Relaxed structures: amorphous Si89Zr11 oxynitride with 76% N

A learned potential made each cell by melting and quenching, and DFT then relaxed it at 0 K.

A cell of the glass, with its volume free (N44O14Si36Zr4), relaxed in r2SCAN+rVV10:
98
Lattice="10.2134 0 0 0 10.2134 0 0 0 10.2134" pbc="T T T"
N 1.361 1.782 0.034
Si 0.721 7.706 0.192
N 8.567 2.605 0.277
Si 5.156 3.499 0.36
Si 1.606 0.172 0.535
Si 7.203 1.56 0.534
N 7.864 5.847 0.648
N 4.498 7.758 0.748
N 3.617 3.002 0.837
Si 8.983 9.41 0.826
N 1.038 4.272 1.073
Zr 6.85 7.721 1.348
Si 4.569 6.093 1.43
N 0.142 0.038 1.535
O 6.208 3.71 1.548
N 3.044 0.085 1.557
Zr 0.061 2.5 1.564
Si 2.541 3.95 1.888
Si 7.208 4.941 1.944
N 0.934 7.521 1.914
Si 3.998 8.918 1.954
N 3.149 5.545 2.223
N 8.418 8.568 2.208
N 7.019 1.396 2.288
O 5.583 9.411 2.273
N 6.008 6.183 2.488
Si 2.301 6.957 2.903
Si 2.925 1.104 3.041
Si 9.72 7.734 3.02
N 2.218 2.706 3.089
N 8.157 3.978 3.091
Si 5.951 0.485 3.245
N 3.621 7.973 3.267
Si 0.134 0.134 3.444
N 9.566 1.642 3.353
O 9.108 6.291 3.419
Si 8.008 2.253 3.466
O 1.714 0.303 3.796
N 4.482 1.123 3.811
O 0.53 4.23 3.997
Si 9.275 4.834 4.101
O 1.402 6.677 4.234
N 9.945 8.88 4.251
O 6.531 9.872 4.581
Zr 5.688 7.622 4.747
Si 1.685 3.139 4.846
N 7.307 1.996 4.998
N 5.053 3.582 5.118
Si 4.43 2.021 5.34
N 2.636 4.44 5.42
N 7.822 7.779 5.475
Si 1.956 5.946 5.561
O 9.288 0.432 5.683
N 2.793 1.869 5.729
O 0.393 2.742 5.847
N 8.698 4.911 5.774
N 6.091 5.801 5.761
Si 9.074 8.966 5.84
Si 4.292 4.944 5.881
N 3.493 6.628 5.886
Si 6.877 0.58 6.001
Zr 6.789 3.561 6.205
Si 7.644 6.333 6.258
O 5.026 8.651 6.281
N 5.498 1.423 6.725
Si 9.821 1.606 6.685
O 0.796 5.975 6.714
Si 3.673 8.002 6.903
Si 2.473 0.921 7.085
O 10.093 8.525 7.11
N 2.582 9.323 7.081
Si 9.687 5.196 7.232
N 7.587 9.796 7.178
N 8.492 2.373 7.519
O 4.7 4.574 7.51
N 0.824 0.832 7.613
N 8.354 6.117 7.864
Si 1.047 9.345 7.902
N 3.951 7.118 8.394
Si 5.022 1.167 8.453
N 3.392 1.573 8.453
N 10.068 4.265 8.666
Si 3.936 5.369 8.731
Si 7.032 9.452 8.709
Si 9.03 2.979 8.946
N 2.553 4.294 8.939
N 5.3 9.748 8.91
N 6.736 7.792 9.285
Si 4.974 8.097 9.324
Si 8.155 6.746 9.443
Si 2.699 2.636 9.6
O 1.21 6.438 9.558
N 1.436 9.089 9.617
N 5.881 2.154 9.685
Si 1.135 4.833 9.694
N 9.287 8.011 9.982
N 4.902 5.191 10.152
N 7.715 10.204 10.172

A cell of the glass, with its volume free (N44O14Si35Zr5), relaxed in r2SCAN+rVV10:
98
Lattice="10.3794 0 0 0 10.3794 0 0 0 10.3794" pbc="T T T"
Si 3.86 6.034 0.028
N 3.021 1.931 0.075
N 2.197 6.495 0.114
Si 3.814 0.393 0.17
O 0.255 1.01 0.399
Zr 9.546 7.233 0.48
Si 1.391 2.253 0.631
Si 2.157 8.159 0.559
O 8.768 9.446 0.689
Si 1.322 5.172 0.913
N 0.731 8.739 1.342
Si 7.301 8.906 1.278
Si 10.108 10.14 1.348
N 7.31 1.966 1.404
Si 6.689 5.928 1.426
N 4.935 6.256 1.426
N 7.688 7.322 1.669
N 4.468 0.678 1.787
N 0.026 5.9 1.812
O 2.361 4.613 2.01
N 2.935 8.075 2.107
Si 6.121 1.073 2.297
N 1.563 1.967 2.373
N 7.281 4.718 2.577
N 6.796 9.877 2.589
Si 4.12 7.085 2.695
Si 7.685 2.976 2.776
Si 3.07 1.129 2.863
Si 1.613 8.797 2.919
N 10 10.29 3.05
Si 0.119 1.529 3.413
N 9.216 2.658 3.447
Si 0.041 6.056 3.549
O 6.399 2.148 3.555
N 5.233 7.925 3.733
N 2.414 10.114 3.778
N 3.743 2.244 3.926
Zr 2.593 4.06 3.903
N 3.56 6.076 4.028
N 0.876 7.612 3.96
Si 7.618 5.457 4.141
Si 6.17 9.267 4.064
N 8.904 6.555 4.159
N 0.635 4.798 4.603
O 5.523 0.182 4.808
Si 4.87 6.746 4.922
Zr 9.513 8.481 4.856
N 0.715 1.593 5.047
Si 4.673 1.546 5.143
O 7.763 4.076 5.141
N 6.257 5.816 5.126
O 7.338 8.703 5.15
Si 1.909 0.377 5.359
Zr 9.496 2.893 5.675
Zr 2.21 7.551 5.695
O 5.281 2.966 5.963
N 2.631 4.194 6.036
N 3.43 0.835 6.173
Si 6.398 4.492 6.244
N 1.173 9.378 6.193
N 4.178 7.481 6.299
Si 1.091 4.819 6.355
O 8.117 1.818 6.583
N 9.105 7.859 6.819
Si 3.946 3.747 6.903
N 1.108 6.446 6.919
Si 7.472 8.311 6.863
N 4.993 4.99 7.263
N 0.035 3.894 7.36
O 7.406 4.517 7.529
N 7.081 9.818 7.485
Si 4.871 6.654 7.571
Si 8.231 0.703 7.739
N 6.486 7.27 7.731
O 9.8 0.351 7.788
Si 3.42 0.994 7.872
Si 0.737 9.775 7.903
Si 10.278 7.135 7.965
N 3.673 2.653 8.108
O 1.957 0.416 8.299
N 0.482 8.433 8.913
N 4.671 0.355 9.014
Si 6.292 10.165 8.979
Si 9.997 4.225 9.063
Si 7.066 4.451 9.126
N 9.824 5.972 9.171
N 4.517 6.997 9.195
N 7.506 0.968 9.258
Si 6.198 7.331 9.424
N 8.48 3.577 9.647
Si 4.199 3.042 9.669
N 5.944 3.236 9.739
O 3.681 4.507 10.008
N 6.945 5.895 10.063
Si 7.405 2.352 10.162
N 6.419 8.869 10.16
N 0.809 3.779 10.345
O 2.911 9.451 10.339

A cell of the glass, with its volume free (N44O14Si36Zr4), relaxed in r2SCAN+rVV10:
98
Lattice="10.3773 0 0 0 10.3773 0 0 0 10.3773" pbc="T T T"
Si 7.702 9.379 0.041
O 7.715 7.674 0.143
N 10.242 1.799 0.353
N 5.233 7.131 0.602
N 2.147 7.478 0.631
N 5.314 0.921 0.77
Si 9.153 5.504 0.751
N 7.517 2.479 1.045
N 7.453 5.307 0.977
Si 3.814 10.374 1.029
N 2.892 1.473 1.093
O 9.767 4.138 1.35
O 9.954 6.809 1.326
Si 9.214 2.589 1.376
N 5.092 3.803 1.423
Si 6.682 6.742 1.395
Si 3.745 7.641 1.515
N 0.26 9.652 1.457
Si 0.756 7.935 1.589
N 7.384 9.833 1.63
Si 6.739 1.048 1.735
Si 6.753 3.886 1.685
Si 3.707 4.758 1.75
N 3.982 9.157 2.156
N 3.731 6.269 2.533
N 2.528 3.785 2.624
Si 2.652 2.038 2.67
Si 10.328 0.37 2.932
N 9.246 1.745 2.864
N 6.809 6.834 3.071
O 1.155 7.753 3.12
N 7.369 3.986 3.346
N 1.366 1.147 3.465
N 6.616 1.369 3.484
Zr 6.44 8.89 3.674
N 3.688 1.376 3.93
Si 7.998 2.45 3.877
Si 6.755 5.417 4.146
O 9.99 9.741 4.137
Si 4.04 6.332 4.213
O 10.028 5.097 4.308
Zr 1.548 4.487 4.365
N 5.057 4.936 4.437
Si 5.259 1.255 4.564
Si 2.364 0.456 4.681
Si 1.46 7.665 4.704
N 4.896 7.644 4.774
N 2.425 6.249 4.902
N 2.456 9.114 5.025
N 5.325 10.047 5.089
N 7.778 8.835 5.199
O 8.69 2.616 5.346
N 10.249 7.436 5.513
Si 9.428 8.973 5.477
Si 9.376 5.886 5.6
Si 4.131 8.911 5.561
Si 4.562 3.892 5.686
N 7.559 5.693 5.712
N 2.87 3.569 5.766
N 5.38 2.366 5.893
N 2.049 0.939 6.379
N 9.962 9.916 6.847
Si 2.686 2.385 6.904
Si 8.884 3.256 6.853
N 9.863 4.738 6.879
Zr 6.638 9.125 6.909
O 5.013 4.748 7.007
N 7.361 0.686 7.21
Si 6.609 5.067 7.181
N 4.557 9.055 7.211
Si 6.354 2.085 7.355
N 7.316 3.538 7.469
Si 1.177 10.207 7.474
O 8.044 7.839 7.848
Si 8.923 0.481 7.87
N 9.59 2.097 7.884
O 1.968 8.851 7.861
O 2.857 2.698 8.426
Si 0.037 5.124 8.462
Si 3.494 8.735 8.456
O 1.232 6.181 8.626
N 5.391 1.809 8.723
N 6.381 5.998 8.661
N 3.67 7.077 8.788
N 1.039 0.625 8.992
Si 7.867 6.788 9.032
Si 0.349 2.235 9.156
O 0.678 3.817 9.187
O 6.469 9.539 9.294
N 9.139 5.719 9.405
Si 5.336 0.323 9.512
N 8.97 10.062 9.513
Si 4.9 6.233 9.56
Si 2.418 6.375 9.696
N 3.837 9.878 9.7
Zr 4.071 2.714 10.167
N 3.484 5.061 10.304
Si 0.042 0.138 10.353

A cell of the glass, with its volume free (N44O14Si35Zr5), relaxed in r2SCAN+rVV10:
98
Lattice="10.6063 0 0 0 10.6063 0 0 0 10.6063" pbc="T T T"
Si 0.809 5.972 0.042
Si 8.83 7.034 0.035
Si 6.88 9.065 0.082
Si 10.238 3.082 0.336
N 7.173 0.066 0.438
Zr 3.054 8.102 0.435
Si 3.458 1.409 0.562
N 7.508 6.097 0.683
N 10.477 9.934 0.678
N 2.708 10.446 0.704
N 0.647 4.419 0.773
N 1.15 7.525 0.795
N 5.132 1.75 0.913
N 9.144 2.105 1.204
N 3.026 2.834 1.516
Si 4.698 3.323 1.53
O 6.601 8.351 1.518
N 9.291 7.507 1.604
Si 6.156 0.653 1.659
Si 0.02 8.541 1.652
Si 1.912 4.073 1.971
N 2.883 5.423 2.208
Si 7.712 7.324 2.261
O 5.077 10.244 2.354
Si 8.499 1.965 2.688
N 3.437 8.07 2.663
N 7.226 0.938 2.955
N 5.442 3.598 3.03
N 0.951 3.488 3.246
O 6.67 6.39 3.16
N 0.467 9.015 3.282
Si 3.262 6.426 3.468
Si 4.454 9.262 3.458
Si 2.087 8.68 3.748
N 8.763 2.976 3.934
N 8.358 8.201 3.89
N 9.171 5.426 3.996
Si 10.116 4.035 4.084
Zr 7.149 4.409 4.142
N 3.108 9.934 4.291
N 5.696 8.702 4.468
Si 9.838 8.944 4.547
Zr 7.209 10.182 4.535
Si 4.691 3.168 4.555
N 4.552 6.12 4.563
Si 5.933 7.032 4.577
N 2.079 7.181 4.607
Si 1.725 3.099 4.764
Si 8.814 6.771 4.897
N 3.204 3.874 5.049
O 1.898 1.518 5.157
N 4.647 1.514 5.213
N 9.234 10.321 5.306
Si 3.219 0.593 5.421
N 0.375 3.766 5.544
N 6.025 3.559 5.65
N 7.214 6.259 5.585
N 10.136 7.573 5.627
Si 1.163 7.306 6.074
N 7.116 0.855 6.182
Si 5.905 1.992 6.383
Zr 3.573 5.505 6.392
Si 8.725 0.61 6.701
O 1.527 8.734 6.803
O 3.286 0.012 6.942
O 9.503 1.992 7.035
Si 10.42 3.308 7.018
O 1.755 6.103 6.983
Si 6.81 6.54 7.263
N 5.16 6.966 7.278
O 7.783 7.889 7.309
O 9.513 4.602 7.449
O 1.149 2.955 7.911
Si 2.39 9.612 7.887
O 5.568 2.231 8.001
N 3.935 4.477 8.227
N 8.63 10.43 8.21
Si 7.753 9.017 8.439
N 7.277 5.536 8.681
Si 4.827 7.921 8.657
N 1.416 0.078 8.808
Si 1.66 1.805 8.92
Si 4.523 3.049 8.93
Si 8.954 4.968 8.913
N 3.292 8.595 8.925
N 6.101 8.96 9.135
N 3.268 2.047 9.508
Si 3.83 5.339 9.678
N 9.957 6.162 9.694
O 9.184 3.586 9.756
O 2.345 5.923 9.97
N 4.85 6.71 10.006
N 8.383 8.542 9.971
Si 6.306 5.649 10.202
Zr 9.026 0.386 10.26
N 0.591 1.779 10.309
N 5.053 4.22 10.509
Si 1.182 0.098 10.577

A cell of the glass, with its volume free (N44O14Si36Zr4), relaxed in r2SCAN+rVV10:
98
Lattice="10.3067 0 0 0 10.3067 0 0 0 10.3067" pbc="T T T"
N 1.041 5.009 0.121
N 1.745 2.265 0.228
Zr 8.819 6.989 0.228
N 3.096 7.184 0.215
N 5.979 2.634 0.327
N 6.598 7.059 0.337
Si 2.94 1.084 0.443
Zr 9.827 2.469 0.513
Si 0.489 9.861 0.767
N 0.082 8.24 0.862
N 4.809 9.212 0.943
N 2.221 9.863 0.894
N 7.94 4.73 1.032
Si 2.174 6.012 1.013
N 7.629 9.68 1.102
N 3.246 4.659 1.173
Si 6.373 8.491 1.235
Si 3.035 8.371 1.533
N 3.881 1.488 1.797
O 8.344 1.931 1.802
Si 5.353 2.402 1.948
Si 8.509 0.369 2.237
N 10.26 0.337 2.268
N 1.951 7.048 2.349
Si 4.562 0.057 2.449
Zr 6.87 5.51 2.476
Si 0.364 7.674 2.471
N 9.176 6.869 2.592
N 5.413 3.92 2.706
Si 3.931 4.759 2.704
O 6.394 7.949 2.822
N 5.805 1.09 3.109
O 4.624 6.266 3.117
N 3.878 8.932 3.177
Si 0.668 0.012 3.779
Si 5.004 7.767 3.753
O 0.662 8.683 3.802
O 7.992 10.294 3.761
N 2.744 4.457 3.884
O 2.135 0.706 4.093
N 7.942 5.141 4.238
Si 9.09 6.378 4.201
Si 7.009 1.16 4.282
O 7.759 2.536 4.479
O 10.182 3.515 4.628
Si 1.161 4.567 4.749
N 0.348 6.045 4.803
O 10.096 0.582 4.992
Si 8.568 3.81 5.038
O 8.586 7.495 5.31
N 4.023 2.461 5.353
Si 3.554 4.101 5.371
N 5.642 7.614 5.372
Si 2.782 1.27 5.473
O 6.486 1.012 5.946
Si 7.219 7.83 6.139
N 2.061 4.362 6.186
Zr 1.067 7.36 6.247
N 3.096 7.644 6.151
N 3.877 0.213 6.338
N 4.719 4.965 6.257
Si 0.335 0.631 6.528
Si 4.943 1.596 6.5
Si 4.537 6.696 6.461
O 7.666 9.313 6.618
N 1.625 1.777 6.664
N 1.182 9.442 6.698
N 8.348 4.024 6.759
Si 2.911 9.241 6.951
Si 7.655 0.477 7.218
N 9.174 1.298 7.215
N 6.988 6.773 7.446
Si 1.871 3.293 7.478
N 5.392 2.591 7.795
Si 7.792 5.311 7.816
Si 9.164 2.938 7.861
Si 4.796 4.365 7.996
N 0.4 3.649 8.225
N 1.453 6.529 8.179
N 4.438 6.402 8.258
N 3.142 3.823 8.641
N 3.151 8.847 8.579
N 7.033 0.605 8.802
Si 0.414 5.318 8.83
N 9.11 5.803 8.793
Si 2.92 7.171 8.843
O 5.707 8.623 8.817
N 6.386 4.825 8.87
Si 6.016 6.957 8.945
Si 5.674 1.668 9.245
O 8.519 8.536 9.189
N 8.435 2.969 9.376
N 4.204 0.81 9.496
Si 4.47 9.444 9.483
Si 8.248 10.006 9.789
N 9.775 0.497 10.029
Si 7.17 3.828 10.146
Si 2.403 3.797 10.243

A cell of the glass, with its volume free (N44O14Si36Zr4), relaxed in r2SCAN+rVV10:
98
Lattice="10.5809 0 0 0 10.5809 0 0 0 10.5809" pbc="T T T"
N 7.531 4.538 0.035
N 1.011 7.675 0.031
N 9.425 2.411 0.148
O 1.953 2.801 0.145
N 3.469 7.523 0.055
O 4.154 1.854 0.225
O 6.098 7.927 0.405
Si 9.125 4.102 0.461
Si 5.443 1.096 0.869
Si 2.266 7.829 1.24
Si 6.057 9.355 1.176
Zr 8.387 1.023 1.345
Si 3.091 2.574 1.307
N 9.245 7.261 1.324
N 3.833 4.096 1.414
N 6.559 2.141 1.503
Zr 6.303 4.242 1.749
O 2.246 9.346 1.84
N 4.778 10.307 1.799
Si 8.834 8.69 2.125
N 9.808 10.07 2.174
N 8.892 4.571 2.257
O 5.26 5.939 2.254
N 7.325 9.577 2.286
N 2.79 1.468 2.547
Si 3.708 5.495 2.467
N 2.461 6.69 2.474
Si 3.281 10.372 2.561
Si 9.019 6.298 2.723
N 9.052 1.823 3.285
O 1.429 3.568 3.342
N 8.127 7.576 3.471
Si 8.576 3.418 3.595
Si 9.849 0.318 3.693
N 6.892 3.814 3.686
Si 1.781 2.028 3.842
O 10.299 6.256 3.772
Si 7.593 9.089 4.087
N 0.846 0.678 4.241
N 3.561 5.17 4.229
N 3.34 9.936 4.24
O 4.884 7.683 4.253
Zr 1.947 7.002 4.536
Si 2.152 4.222 4.754
N 9.053 9.761 4.801
Si 4.732 9.19 4.934
N 6.371 9.762 5.024
Si 4.57 6.303 5.149
Si 1.843 10.161 5.132
Si 6.891 4.355 5.236
N 0.995 8.692 5.188
N 8.872 4.349 5.328
Si 10.055 5.686 5.336
N 2.361 2.653 5.36
N 1.134 5.319 5.485
O 5.983 5.646 5.595
Si 9.997 8.72 5.863
N 3.432 6.949 6.218
N 9.375 7.082 6.198
O 4.579 1.94 6.337
N 6.93 3.106 6.336
N 4.636 9.362 6.63
N 2.15 0.275 6.685
Si 3.001 1.816 6.718
Si 6.261 9.926 6.796
Si 8.418 3.538 7.07
Si 5.803 2.348 7.336
Si 3.753 8.149 7.388
N 10.266 9.47 7.407
N 6.308 0.797 7.78
O 10.458 5.507 7.758
Si 9.077 6.392 7.801
N 9.015 2.278 7.885
N 7.899 5.12 7.909
N 7.378 9.182 7.908
Si 1.252 10.034 7.942
N 3.008 2.466 8.302
N 2.289 8.577 8.256
O 4.87 7.652 8.491
Si 9.005 9.15 8.508
N 5.611 3.486 8.624
O 0.645 3.321 8.721
Si 0.708 4.888 9.009
Si 7.114 10.565 9.011
N 0.762 0.735 9.08
Si 6.739 4.69 9.146
N 2.283 5.57 9.083
N 9.208 7.528 9.102
Si 9.662 1.512 9.207
Si 1.643 2.152 9.225
Si 2.214 7.291 9.443
Zr 3.792 4.017 9.542
N 8.782 10.576 9.563
O 5.389 5.622 9.803
Si 4.986 7.221 10.04
N 10.273 5.219 10.369
Si 10.075 6.937 10.493
N 6.301 10.539 10.486
